Relaxed structures from a DFT study of a Si dangling bond (backed by three O) near the interface of SiO2 on Si0.75Ge0.25(001) strained to Si

They can include metastable forms and reference structures, such as a clean host or a free molecule. Learned potentials proposed many of the starting structures, and made any amorphous part.

A reaction's end (ClGe20H7O70Si113), relaxed in r2SCAN:
211
Lattice="10.8886 0 0 0 10.8886 0 0.5327 0.1803 30.2467" pbc="T T T"
O 2.822 8.207 0.149
O 8.333 2.724 0.235
Si 4.415 4.125 0.64
Si 1.664 7.113 0.594
Si 3.944 9.328 0.628
Si 1.302 1.291 0.703
Si 7.467 7.393 0.746
Si 9.163 9.12 0.729
Si 7.255 1.58 0.751
Si 9.451 3.79 0.824
Si 2.818 5.422 1.841
Si 5.592 8.21 1.934
Si 2.838 0.05 1.97
Si 8.331 5.537 1.957
Si 0.105 8.216 1.964
Si 5.695 2.781 2.054
Si 8.298 10.861 2.079
Si 0.048 2.608 2.166
Si 4.225 1.414 3.323
Si 1.504 4.074 3.308
Si 4.211 6.784 3.252
Si 1.478 9.566 3.341
Si 7.011 4.164 3.394
Si 9.707 6.816 3.369
Si 6.861 9.56 3.398
Si 9.614 1.285 3.512
Si 2.877 8.18 4.648
Si 2.881 2.768 4.705
Ge 5.539 5.455 4.739
Si 8.302 8.196 4.704
Ge 5.517 0.029 4.783
Si 8.316 2.765 4.776
Ge 0.145 5.416 4.752
Ge 0.127 10.83 4.836
Ge 1.523 1.404 6.146
Ge 1.54 6.84 6.123
Ge 6.948 6.849 6.14
Si 4.16 9.508 6.135
Ge 6.935 1.418 6.172
Si 4.194 4.086 6.152
Si 9.667 4.067 6.176
Si 9.614 9.485 6.186
Si 5.549 2.763 7.546
Si 8.305 5.436 7.517
Si 2.871 5.453 7.537
Si 5.546 8.2 7.524
Si 11.006 8.158 7.526
Si 2.847 10.879 7.527
Si 8.295 10.893 7.543
Si 11.018 2.732 7.555
Si 4.186 1.386 8.869
Si 9.64 1.376 8.914
Si 1.515 4.076 8.892
Si 6.95 4.09 8.897
Si 4.206 6.837 8.907
Si 9.652 6.797 8.879
Si 1.478 9.52 8.884
Si 6.916 9.541 8.892
Si 8.293 8.167 10.218
Si 2.881 2.743 10.269
Si 8.299 2.751 10.29
Ge 5.572 5.443 10.29
Ge 11.002 5.408 10.271
Si 2.848 8.205 10.273
Ge 5.523 10.914 10.27
Ge 10.994 10.864 10.295
Si 9.592 9.476 11.645
Ge 1.53 1.377 11.68
Ge 6.89 1.42 11.702
Si 4.216 4.072 11.694
Si 9.653 4.068 11.706
Ge 1.51 6.797 11.674
Ge 6.974 6.836 11.697
Si 4.162 9.57 11.683
Si 10.929 8.106 13.008
Si 5.55 8.237 13
Si 8.221 10.827 12.988
Si 11.035 2.723 13.051
Si 2.906 5.435 13.069
Si 8.33 5.434 13.099
Si 2.853 10.908 13.136
Si 5.533 2.785 13.162
Si 9.603 1.291 14.254
Si 1.41 9.435 14.315
Si 1.549 4.064 14.413
Si 4.262 6.886 14.377
Si 6.873 9.531 14.429
Si 6.971 4.137 14.507
Si 9.641 6.802 14.505
Si 4.179 1.424 14.561
Si 10.89 10.754 15.592
Si 8.367 2.652 15.705
Si 2.791 8.157 15.698
Ge 11.082 5.412 15.829
Si 8.26 8.221 15.806
Si 3.023 2.98 15.947
Ge 5.762 5.738 15.85
Ge 5.57 10.918 15.906
O 1.067 0.885 16.311
Si 10.07 3.612 16.99
Si 4.2 4.605 17.097
Si 1.804 6.581 17.135
Si 3.939 9.614 17.087
Si 9.406 9.758 17.098
Si 7.288 1.164 17.155
O 2.316 2.629 17.447
Si 0.81 2.006 17.454
Ge 6.924 7.185 17.502
O 3.019 5.612 17.66
O 8.361 10.91 17.654
H 3.011 10.539 17.795
O 4.999 3.981 18.374
H 9.639 3.976 18.351
O 9.981 8.97 18.418
O 6.788 2.014 18.457
O 1.099 7.229 18.453
Si 5.313 8.562 18.602
O 0.34 1.226 18.789
Si 6.312 3.412 19.119
O 7.537 4.482 19.143
O 9.581 6.41 19.16
Si 10.612 7.674 19.172
Si 8.002 6.032 19.377
O 5.904 9.858 19.439
O 4.732 7.53 19.751
Si 10.97 1.19 20.38
O 5.868 3.124 20.631
O 10.965 8.117 20.682
O 9.387 1.14 20.751
O 0.758 10.701 20.919
O 0.718 2.547 20.963
O 7.765 6.332 20.973
Si 5.679 10.386 20.959
O 4.718 0.787 21.076
O 3.294 2.939 21.28
Si 4.566 7.663 21.363
Si 4.766 2.344 21.508
O 7.115 10.792 21.527
O 1.644 4.974 21.552
O 3.04 7.284 21.741
Si 10.971 9.419 21.65
Si 1.823 3.366 21.786
O 4.96 9.18 21.782
Si 8.63 0.261 21.897
O 9.434 9.753 22.037
O 5.517 6.639 22.165
Si 7.024 6.116 22.406
Si 2.345 6.059 22.53
O 7.028 4.563 22.889
O 5.245 2.556 23.042
O 0.924 9.03 22.97
O 8.575 1.115 23.253
O 1.55 2.988 23.34
O 3.49 5.235 23.327
O 7.667 6.998 23.606
O 1.333 6.584 23.673
H 1.202 0.148 23.809
O 11.239 0.591 23.802
H 0.594 1.529 23.812
Si 6.226 3.546 23.876
H 2.023 3.431 24.056
Si 0.677 7.976 24.163
O 10.014 7.722 24.41
Si 8.049 1.264 24.759
O 7.173 2.627 24.8
O 5.361 4.449 24.906
Si 3.923 5.159 24.874
Si 8.58 7.242 24.92
O 7.171 10.832 25.152
O 2.767 4.225 25.54
O 4.004 6.622 25.539
O 1.331 8.507 25.532
O 8.724 5.844 25.744
Cl 3.035 10.938 25.659
O 9.284 1.477 25.775
O 8.005 8.413 25.892
O 5.482 8.809 25.94
Si 6.903 9.577 26.148
O 0.748 2.74 26.366
Si 4.548 7.681 26.638
Si 2.109 9.392 26.623
Si 2.026 3.608 26.842
Si 10.153 2.271 26.868
O 9.366 3.65 27.232
Si 8.963 5.224 27.223
O 3.263 8.453 27.272
O 3.091 2.674 27.61
O 5.285 4.167 27.654
O 1.098 9.989 27.721
O 6.926 10.201 27.651
O 1.609 4.847 27.782
O 5.37 6.84 27.758
O 10.162 6.078 27.936
O 5.351 1.464 27.966
O 10.377 1.228 28.097
O 7.591 5.394 28.05
Si 4.559 2.841 28.258
Si 6.01 5.462 28.329
Si 6.148 0.257 28.712
Si 0.569 5.574 28.779
Si 11.05 10.799 28.773
O 9.952 9.775 29.398
O 1.377 6.774 29.503
O 5.106 10.215 29.534
H 7.711 7.34 29.559
O 7.217 0.968 29.688
O 4.438 3.128 29.849
O 10.927 4.485 29.84
O 5.764 5.386 29.936
H 2.36 2.452 29.999
O 1.028 0.355 30.056

A reaction's end (ClGe20H7O70Si113), relaxed in r2SCAN:
211
Lattice="10.8886 0 0 0 10.8886 0 0.5327 0.1803 30.2467" pbc="T T T"
O 2.811 8.208 0.136
O 8.344 2.713 0.241
Si 1.64 7.132 0.595
Si 3.942 9.319 0.623
Si 1.282 1.265 0.697
Si 4.391 4.204 0.657
Si 7.258 1.579 0.762
Si 9.459 3.785 0.827
Si 7.454 7.389 0.777
Si 9.121 9.135 0.777
Si 2.8 5.464 1.875
Si 2.837 0.046 1.963
Si 5.686 2.81 2.03
Si 8.339 5.532 1.967
Si 0.093 8.236 1.972
Si 5.58 8.214 1.954
Si 8.284 10.88 2.128
Si 0.058 2.608 2.17
Si 4.226 1.428 3.31
Si 1.504 4.08 3.321
Si 4.206 6.802 3.284
Si 7.014 4.161 3.397
Si 9.711 6.821 3.379
Si 1.483 9.57 3.35
Si 6.849 9.564 3.423
Si 9.627 1.297 3.534
Si 2.888 2.774 4.71
Ge 5.547 5.458 4.747
Si 2.879 8.195 4.674
Si 8.305 8.199 4.717
Ge 5.509 0.046 4.793
Si 8.323 2.773 4.79
Ge 0.148 5.423 4.766
Ge 0.14 10.836 4.85
Ge 1.548 6.843 6.139
Ge 1.537 1.409 6.159
Ge 6.944 1.422 6.182
Si 4.207 4.088 6.161
Si 9.674 4.074 6.192
Ge 6.957 6.85 6.154
Si 4.165 9.523 6.154
Si 9.625 9.487 6.197
Si 8.316 5.443 7.535
Si 2.886 5.457 7.548
Si 5.558 8.208 7.535
Si 11.019 8.163 7.542
Si 2.858 10.889 7.548
Si 0.143 2.738 7.567
Si 5.565 2.769 7.558
Si 8.308 10.897 7.553
Si 4.205 1.393 8.884
Si 9.657 1.378 8.927
Si 1.533 4.079 8.904
Si 6.966 4.093 8.914
Si 4.222 6.841 8.919
Si 9.669 6.8 8.895
Si 1.494 9.523 8.902
Si 6.935 9.544 8.904
Si 8.314 8.171 10.233
Si 2.905 2.75 10.283
Si 8.32 2.754 10.305
Ge 5.59 5.45 10.305
Ge 11.024 5.411 10.284
Si 2.869 8.208 10.291
Ge 5.545 10.919 10.281
Ge 11.013 10.867 10.312
Ge 1.559 1.378 11.691
Ge 6.914 1.42 11.716
Si 4.239 4.078 11.711
Si 9.68 4.068 11.72
Ge 1.533 6.796 11.692
Ge 6.999 6.838 11.713
Si 9.617 9.473 11.662
Si 4.19 9.574 11.697
Si 10.954 8.101 13.031
Si 5.582 8.244 13.015
Si 8.248 10.827 13
Si 11.07 2.724 13.064
Si 2.931 5.437 13.092
Si 8.361 5.437 13.114
Si 2.882 10.91 13.149
Si 5.563 2.79 13.175
Si 9.643 1.285 14.258
Si 1.444 9.43 14.328
Si 1.578 4.06 14.439
Si 4.292 6.894 14.389
Si 6.914 9.529 14.449
Si 7.008 4.137 14.52
Si 9.671 6.793 14.534
Si 4.212 1.428 14.572
Si 10.925 10.748 15.604
Si 8.423 2.652 15.705
Si 2.826 8.163 15.72
Si 8.301 8.221 15.84
Ge 11.113 5.401 15.865
Ge 5.797 5.745 15.854
Ge 5.614 10.93 15.91
Si 3.052 2.972 15.97
O 1.104 0.894 16.301
Si 10.111 3.59 17.033
Si 7.345 1.167 17.145
Si 4.233 4.613 17.095
Si 3.981 9.638 17.09
Si 9.458 9.756 17.134
Si 1.837 6.585 17.159
Si 0.856 1.971 17.488
O 2.356 2.609 17.474
Ge 6.951 7.186 17.528
O 3.052 5.611 17.672
O 8.404 10.91 17.668
H 3.054 10.562 17.799
O 6.864 2.047 18.428
O 5.061 4.007 18.358
H 9.648 3.961 18.383
O 1.14 7.232 18.484
O 10.035 8.99 18.475
Si 5.332 8.571 18.611
O 0.419 1.112 18.796
Si 6.364 3.426 19.105
O 7.577 4.51 19.205
O 9.622 6.441 19.227
Si 10.67 7.69 19.224
Si 8.037 6.065 19.422
O 5.953 9.826 19.489
O 4.662 7.55 19.718
Si 10.969 1.155 20.375
O 5.883 3.072 20.583
O 9.368 1.058 20.67
O 11.077 8.13 20.734
O 0.665 2.548 20.911
O 7.781 6.407 21.008
Si 5.67 10.353 21.002
O 4.706 0.751 21.084
O 0.765 10.742 21.089
O 3.278 2.902 21.167
Si 4.513 7.629 21.333
Si 4.751 2.33 21.449
O 1.624 4.896 21.564
O 7.086 10.793 21.619
O 2.99 7.248 21.731
Si 10.986 9.405 21.726
Si 1.82 3.282 21.759
O 4.942 9.13 21.795
Si 8.634 0.218 21.86
O 9.416 9.695 21.997
O 5.454 6.55 22.068
Si 6.971 6.115 22.393
Si 2.313 6.003 22.515
O 7.066 4.557 22.835
O 5.232 2.633 22.953
O 8.779 1.057 23.224
O 0.821 9.087 23.157
O 1.603 2.764 23.273
O 3.459 5.209 23.331
O 1.248 6.542 23.598
O 7.444 6.991 23.675
Si 6.245 3.545 23.813
H 2.131 3.117 23.996
O 9.842 7.602 24.227
Si 0.522 7.846 24.181
H 1.815 10.393 24.636
Si 8.141 1.246 24.692
O 7.219 2.578 24.665
O 5.402 4.454 24.863
Si 3.945 5.139 24.863
Si 8.457 7.195 24.92
O 7.327 10.781 25.085
Cl 4.475 1.054 25.211
H 3.335 0.437 25.511
O 4.02 6.63 25.481
O 2.81 4.222 25.57
O 2.062 10.511 25.563
O 9.365 1.494 25.714
O 8.672 5.809 25.746
O 1.025 8.161 25.683
O 7.988 8.382 25.929
O 5.481 8.846 25.886
Si 6.91 9.597 26.117
O 0.744 2.78 26.389
Si 4.515 7.732 26.562
Si 1.829 9.238 26.579
Si 10.159 2.281 26.87
Si 2.032 3.633 26.855
O 3.204 8.547 27.091
O 9.312 3.626 27.247
Si 8.911 5.206 27.235
O 6.895 10.273 27.596
O 3.05 2.675 27.661
O 5.212 4.218 27.665
O 5.303 6.901 27.727
O 1.604 4.889 27.772
O 0.998 9.844 27.812
O 10.117 6.052 27.948
O 7.529 5.415 28.041
O 10.373 1.198 28.07
O 5.354 1.535 28.12
Si 4.513 2.891 28.307
Si 5.945 5.523 28.316
Si 6.154 0.269 28.734
Si 0.547 5.578 28.777
Si 10.986 10.767 28.801
O 9.848 9.805 29.445
O 1.34 6.785 29.512
O 5.129 10.183 29.53
H 7.713 7.351 29.583
O 7.264 0.905 29.719
O 10.932 4.472 29.837
O 4.346 3.236 29.883
O 5.711 5.468 29.929
H 2.335 2.399 29.967
O 0.977 0.33 30.075

A reaction's end (ClGe20H5O69Si113), relaxed in r2SCAN:
208
Lattice="10.8886 0 0 0 10.8886 0 0.5327 0.1803 30.2467" pbc="T T T"
O 2.822 8.209 0.144
O 8.339 2.722 0.238
Si 4.416 4.132 0.644
Si 1.662 7.117 0.593
Si 3.946 9.33 0.622
Si 1.303 1.296 0.711
Si 9.164 9.118 0.739
Si 7.258 1.58 0.75
Si 9.457 3.789 0.827
Si 7.47 7.393 0.752
Si 2.817 5.427 1.843
Si 5.593 8.213 1.933
Si 2.842 0.051 1.97
Si 8.338 5.536 1.96
Si 0.109 8.219 1.97
Si 5.7 2.785 2.054
Si 8.3 10.863 2.083
Si 0.053 2.614 2.175
Si 4.23 1.416 3.323
Si 1.509 4.079 3.315
Si 4.214 6.786 3.254
Si 1.484 9.568 3.345
Si 7.017 4.164 3.396
Si 9.713 6.817 3.373
Si 6.864 9.561 3.4
Si 9.619 1.287 3.516
Si 2.887 2.77 4.707
Ge 5.544 5.457 4.739
Si 2.883 8.182 4.652
Si 8.307 8.197 4.706
Ge 5.522 0.031 4.785
Si 8.322 2.766 4.78
Ge 0.15 5.419 4.758
Ge 0.133 10.832 4.839
Ge 1.53 1.405 6.149
Ge 1.548 6.842 6.127
Ge 6.954 6.849 6.143
Si 4.167 9.51 6.138
Ge 6.941 1.419 6.175
Si 4.202 4.087 6.154
Si 9.674 4.068 6.18
Si 9.62 9.485 6.189
Si 5.557 2.764 7.549
Si 8.312 5.438 7.52
Si 2.88 5.454 7.54
Si 5.554 8.202 7.527
Si 11.014 8.16 7.53
Si 2.854 10.881 7.53
Si 8.303 10.894 7.546
Si 0.137 2.733 7.559
Si 4.194 1.387 8.872
Si 9.648 1.376 8.918
Si 1.524 4.077 8.895
Si 6.958 4.09 8.901
Si 4.214 6.838 8.91
Si 9.661 6.797 8.882
Si 1.487 9.521 8.888
Si 6.926 9.542 8.895
Si 8.303 8.167 10.221
Si 2.89 2.744 10.273
Si 8.308 2.751 10.295
Ge 5.581 5.445 10.293
Ge 11.011 5.408 10.274
Si 2.858 8.206 10.278
Ge 5.532 10.915 10.272
Ge 11.004 10.865 10.298
Si 9.603 9.476 11.649
Ge 1.541 1.376 11.683
Ge 6.898 1.42 11.706
Si 4.226 4.074 11.697
Si 9.664 4.068 11.709
Ge 1.52 6.797 11.678
Ge 6.984 6.836 11.701
Si 4.173 9.571 11.687
Si 10.942 8.106 13.014
Si 5.563 8.239 13.004
Si 8.229 10.826 12.99
Si 11.046 2.721 13.054
Si 2.917 5.435 13.074
Si 8.341 5.435 13.102
Si 2.865 10.908 13.14
Si 5.543 2.787 13.166
Si 9.612 1.289 14.255
Si 1.424 9.434 14.321
Si 1.561 4.06 14.417
Si 4.274 6.888 14.379
Si 6.888 9.53 14.436
Si 6.983 4.137 14.509
Si 9.653 6.802 14.508
Si 4.19 1.425 14.566
Si 10.9 10.752 15.593
Si 8.382 2.652 15.706
Si 2.809 8.161 15.707
Ge 11.095 5.411 15.829
Si 8.277 8.22 15.816
Ge 5.774 5.739 15.851
Ge 5.587 10.923 15.908
Si 3.029 2.974 15.956
O 1.073 0.898 16.297
Si 10.08 3.616 16.995
Si 4.211 4.604 17.095
Si 1.817 6.579 17.132
Si 3.961 9.621 17.094
Si 9.424 9.758 17.109
Si 7.305 1.167 17.158
Si 0.815 2.002 17.457
O 2.322 2.623 17.457
Ge 6.94 7.18 17.512
O 3.03 5.609 17.659
O 8.374 10.909 17.66
H 3.031 10.546 17.799
O 5.02 3.986 18.366
H 9.638 3.986 18.352
O 1.107 7.221 18.449
O 9.997 8.974 18.435
O 6.809 2.02 18.458
Si 5.335 8.569 18.611
O 11.217 1.187 18.77
Si 6.319 3.411 19.126
O 7.544 4.483 19.181
O 9.594 6.423 19.203
Si 10.636 7.678 19.185
Si 8.012 6.037 19.4
O 5.939 9.849 19.468
O 4.724 7.539 19.744
Si 10.924 1.222 20.357
O 5.84 3.101 20.622
O 9.332 1.155 20.709
O 11.046 8.139 20.681
O 0.661 2.6 20.89
O 4.654 0.777 21.039
O 7.758 6.351 20.99
Si 5.645 10.395 20.971
O 0.712 10.774 20.995
O 3.25 2.951 21.246
Si 4.543 7.659 21.355
Si 4.711 2.335 21.48
O 1.59 4.957 21.612
Si 10.947 9.437 21.642
O 7.046 10.873 21.593
O 3.018 7.267 21.72
Si 1.773 3.339 21.789
O 4.937 9.177 21.785
Si 8.601 0.25 21.852
O 9.369 9.715 21.904
O 5.49 6.63 22.152
Si 6.992 6.107 22.405
Si 2.323 6.059 22.541
O 6.995 4.544 22.853
O 5.202 2.532 23.014
O 0.804 9.146 23.041
O 8.746 0.998 23.269
O 1.499 2.827 23.293
O 3.469 5.236 23.336
O 7.605 6.971 23.633
O 1.329 6.657 23.658
Si 6.208 3.509 23.833
H 1.966 3.218 24.039
Si 0.624 8.011 24.173
O 9.963 7.695 24.376
Si 8.101 1.226 24.725
O 7.209 2.576 24.688
O 5.354 4.392 24.89
Si 3.923 5.129 24.873
Si 8.545 7.216 24.926
O 7.207 10.811 25.134
O 2.766 4.208 25.547
O 4.032 6.593 25.538
O 1.232 8.492 25.58
Cl 2.905 10.933 25.568
O 8.708 5.821 25.749
O 9.329 1.459 25.751
O 7.993 8.389 25.909
O 5.474 8.819 25.925
Si 6.902 9.571 26.142
O 0.744 2.748 26.397
Si 4.545 7.684 26.621
Si 2.074 9.395 26.61
Si 10.151 2.267 26.875
Si 2.03 3.609 26.854
O 9.331 3.628 27.231
Si 8.95 5.208 27.229
O 3.25 8.46 27.229
O 3.089 2.669 27.624
O 6.921 10.211 27.638
O 5.27 4.183 27.655
O 1.108 9.996 27.749
O 1.625 4.855 27.791
O 5.367 6.861 27.759
O 10.158 6.055 27.934
O 5.36 1.476 27.965
O 10.358 1.217 28.101
O 7.58 5.396 28.059
Si 4.559 2.848 28.261
Si 5.998 5.478 28.331
Si 6.15 0.262 28.708
Si 0.571 5.571 28.78
Si 11.044 10.8 28.787
O 9.949 9.77 29.406
O 1.365 6.778 29.508
O 5.107 10.219 29.529
H 7.719 7.339 29.564
O 7.222 0.965 29.688
O 10.933 4.477 29.841
O 4.445 3.132 29.854
O 5.751 5.402 29.938
H 2.365 2.45 30.002
O 1.006 0.369 30.076

A reaction's end (ClGe20H7O70Si113), relaxed in HSE06:
211
Lattice="10.8886 0 0 0 10.8886 0 0.5327 0.1803 30.2467" pbc="T T T"
O 2.823 8.202 0.174
O 8.334 2.72 0.278
Si 1.664 7.112 0.62
Si 3.942 9.325 0.648
Si 1.292 1.28 0.729
Si 4.421 4.138 0.674
Si 7.255 1.577 0.781
Si 7.469 7.386 0.799
Si 9.153 9.117 0.783
Si 9.454 3.786 0.855
Si 2.826 5.434 1.872
Si 2.827 0.035 1.992
Si 8.336 5.529 1.993
Si 0.107 8.211 1.991
Si 5.59 8.213 1.959
Si 5.691 2.776 2.077
Si 8.295 10.863 2.116
Si 0.062 2.615 2.19
Si 4.219 1.407 3.337
Si 1.515 4.078 3.33
Si 4.215 6.79 3.278
Si 7.012 4.155 3.415
Si 9.712 6.812 3.393
Si 1.48 9.555 3.366
Si 6.86 9.558 3.421
Si 9.624 1.289 3.531
Si 2.887 2.767 4.719
Si 2.883 8.179 4.671
Si 8.307 8.194 4.717
Ge 5.515 0.029 4.8
Si 8.324 2.763 4.792
Ge 0.153 5.415 4.772
Ge 5.544 5.454 4.754
Ge 0.132 10.827 4.853
Ge 1.549 6.837 6.141
Ge 1.531 1.402 6.159
Ge 6.941 1.415 6.183
Si 4.202 4.083 6.164
Si 9.675 4.064 6.189
Ge 6.957 6.846 6.153
Si 4.165 9.506 6.152
Si 9.618 9.481 6.199
Si 2.882 5.449 7.547
Si 8.315 5.433 7.525
Si 5.554 8.199 7.533
Si 11.013 8.157 7.535
Si 2.855 10.877 7.538
Si 0.136 2.73 7.564
Si 5.559 2.763 7.553
Si 8.303 10.889 7.551
Si 4.196 1.385 8.871
Si 9.648 1.373 8.917
Si 1.526 4.071 8.896
Si 6.962 4.086 8.9
Si 4.216 6.835 8.911
Si 9.662 6.794 8.882
Si 1.488 9.516 8.887
Si 6.927 9.537 8.896
Si 8.305 8.164 10.215
Si 2.894 2.741 10.267
Si 8.309 2.747 10.29
Ge 5.584 5.442 10.287
Ge 11.015 5.407 10.27
Si 2.86 8.203 10.272
Ge 5.536 10.913 10.268
Ge 11.005 10.861 10.292
Si 9.606 9.472 11.639
Ge 1.545 1.371 11.674
Ge 6.903 1.416 11.703
Si 4.23 4.069 11.686
Si 9.666 4.064 11.698
Ge 1.526 6.794 11.673
Ge 6.988 6.833 11.693
Si 4.173 9.569 11.677
Si 11.048 2.718 13.038
Si 10.945 8.107 13.001
Si 5.563 8.238 12.988
Si 8.239 10.819 12.98
Si 2.925 5.429 13.061
Si 8.345 5.43 13.087
Si 2.869 10.903 13.129
Si 5.543 2.784 13.153
Si 9.624 1.285 14.24
Si 1.428 9.433 14.308
Si 1.564 4.053 14.394
Si 4.277 6.886 14.359
Si 6.89 9.523 14.416
Si 4.19 1.422 14.549
Si 6.986 4.131 14.488
Si 9.656 6.799 14.484
Si 10.904 10.749 15.582
Si 8.386 2.647 15.677
Si 2.812 8.154 15.684
Ge 11.101 5.408 15.796
Ge 5.781 5.737 15.825
Si 8.277 8.209 15.789
Si 3.023 2.969 15.934
Ge 5.592 10.919 15.882
O 1.069 0.87 16.323
Si 10.083 3.614 16.958
Si 7.312 1.163 17.13
Si 4.211 4.601 17.061
Si 1.82 6.571 17.108
Si 3.972 9.61 17.063
Si 9.419 9.747 17.077
Si 0.813 2.005 17.448
O 2.318 2.623 17.43
Ge 6.958 7.16 17.486
O 3.033 5.603 17.627
O 8.381 10.906 17.622
H 3.049 10.528 17.783
O 5.036 3.981 18.318
H 9.636 4.002 18.307
O 6.821 2.023 18.425
O 1.1 7.21 18.418
O 9.997 8.958 18.395
Si 5.358 8.557 18.564
O 11.216 1.24 18.787
Si 6.329 3.413 19.088
O 7.555 4.479 19.153
O 9.596 6.427 19.207
Si 10.64 7.677 19.161
Si 8.02 6.027 19.398
O 5.971 9.854 19.388
O 4.764 7.53 19.7
Si 10.926 1.243 20.371
O 5.837 3.119 20.581
O 11.06 8.157 20.646
O 9.337 1.173 20.729
O 4.668 0.789 20.949
O 0.663 2.602 20.937
Si 5.657 10.407 20.878
O 7.763 6.315 20.989
O 0.709 10.783 20.984
O 3.255 2.952 21.229
Si 4.538 7.66 21.305
Si 4.718 2.335 21.429
O 7.045 10.868 21.54
O 3.018 7.201 21.596
Si 10.94 9.442 21.615
O 1.594 4.938 21.691
O 4.915 9.202 21.669
Si 8.594 0.238 21.835
Si 1.793 3.326 21.823
O 9.36 9.704 21.856
O 5.51 6.685 22.135
Si 6.985 6.11 22.404
Si 2.345 6.084 22.551
O 6.94 4.553 22.863
O 5.216 2.49 22.962
O 0.787 9.171 23.024
O 8.726 0.931 23.279
O 1.578 2.768 23.317
O 3.499 5.305 23.373
H 3.197 9.427 23.422
O 1.341 6.704 23.646
O 7.611 6.953 23.639
Si 6.182 3.474 23.813
O 3.538 8.694 23.939
H 1.973 3.212 24.071
Si 0.624 8.041 24.173
H 4.38 9.01 24.276
O 9.962 7.699 24.351
O 7.202 2.549 24.649
Si 8.091 1.206 24.727
O 5.301 4.284 24.898
Si 3.918 5.101 24.905
Si 8.558 7.216 24.924
O 7.191 10.803 25.171
O 2.715 4.21 25.539
O 1.142 8.562 25.602
O 9.317 1.47 25.745
O 4.102 6.501 25.662
Cl 2.829 0.155 25.77
O 8.733 5.833 25.763
O 7.995 8.389 25.908
O 5.478 8.797 25.977
Si 6.91 9.562 26.182
O 0.73 2.746 26.435
Si 2.031 9.39 26.649
Si 4.538 7.661 26.686
Si 10.133 2.26 26.886
Si 2.015 3.616 26.868
O 9.316 3.625 27.241
Si 8.953 5.211 27.241
O 3.217 8.438 27.218
O 3.103 2.708 27.631
O 5.287 4.206 27.695
O 6.908 10.214 27.669
O 1.614 4.854 27.812
O 1.077 9.935 27.826
O 5.364 6.896 27.861
O 5.358 1.496 28.013
O 10.159 6.045 27.959
O 10.332 1.184 28.09
O 7.583 5.424 28.061
Si 4.562 2.875 28.289
Si 6.011 5.496 28.377
Si 6.142 0.272 28.742
Si 0.567 5.564 28.808
Si 11.008 10.784 28.817
O 1.368 6.759 29.543
O 9.908 9.772 29.451
H 7.735 7.332 29.609
O 5.103 10.228 29.563
O 7.218 0.962 29.721
O 4.421 3.165 29.875
O 10.923 4.476 29.868
H 2.39 2.403 30.012
O 5.79 5.39 29.984
O 0.954 0.383 30.103
